Relaxed crystal structures

Cu2SiSe2S (Cmc21), relaxed in r2SCAN:
{"group": "Cmc2_1", "cell": {"a": 11.426, "b": 6.575, "c": 6.225}, "sites": [["Cu", "8b", 0.1508, 0.1731, 0], ["Si", "4a", 0, 0.3394, 0.4855], ["Se", "8b", 0.1636, 0.1768, 0.3826], ["S", "4a", 0, 0.3485, 0.8521]]}

CuInSe2 (P-4m2), relaxed in r2SCAN:
{"group": "P-4m2", "cell": {"a": 4.123, "c": 5.781}, "sites": [["Cu", "1a", 0, 0, 0], ["In", "1c", 0.5, 0.5, 0.5], ["Se", "2g", 0, 0.5, 0.2205]]}

Cu3In3Se2S4 (P-4m2), relaxed in r2SCAN:
{"group": "P-4m2", "cell": {"a": 3.994, "c": 16.768}, "sites": [["Cu", "1a", 0, 0, 0], ["S", "2g", 0, 0.5, 0.0709], ["In", "2f", 0.5, 0.5, 0.1608], ["Se", "2g", 0, 0.5, 0.7404], ["Cu", "2e", 0, 0, 0.3423], ["S", "2g", 0, 0.5, 0.4104], ["In", "1c", 0.5, 0.5, 0.5]]}

CuFeSe2 (P-4m2), relaxed in r2SCAN:
{"group": "P-4m2", "cell": {"a": 3.923, "c": 5.475}, "sites": [["Cu", "1a", 0, 0, 0], ["Fe", "1c", 0.5, 0.5, 0.5], ["Se", "2g", 0, 0.5, 0.2505]]}

CuFeSeS (Pmm2), relaxed in r2SCAN:
{"group": "Pmm2", "cell": {"a": 3.826, "b": 3.808, "c": 5.339}, "sites": [["Cu", "1a", 0, 0, 0], ["Fe", "1d", 0.5, 0.5, 0.5425], ["Se", "1b", 0, 0.5, 0.2765], ["S", "1c", 0.5, 0, 0.7739]]}

Cu2FeInSe4 (P-4m2), relaxed in r2SCAN:
{"group": "P-4m2", "cell": {"a": 4.023, "c": 11.256}, "sites": [["Fe", "1a", 0, 0, 0], ["Se", "2g", 0, 0.5, 0.1176], ["Cu", "2f", 0.5, 0.5, 0.2339], ["Se", "2g", 0, 0.5, 0.6468], ["In", "1d", 0, 0, 0.5]]}

CuFeTeSe (Pmm2), relaxed in r2SCAN:
{"group": "Pmm2", "cell": {"a": 4.069, "b": 4.062, "c": 5.694}, "sites": [["Cu", "1a", 0, 0, 0], ["Fe", "1d", 0.5, 0.5, 0.448], ["Se", "1b", 0, 0.5, 0.2234], ["Te", "1c", 0.5, 0, 0.7259]]}

CuFeSe2 (P-4m2), relaxed in HSEsol:
{"group": "P-4m2", "cell": {"a": 3.912, "c": 5.457}, "sites": [["Cu", "1a", 0, 0, 0], ["Fe", "1c", 0.5, 0.5, 0.5], ["Se", "2g", 0, 0.5, 0.2513]]}
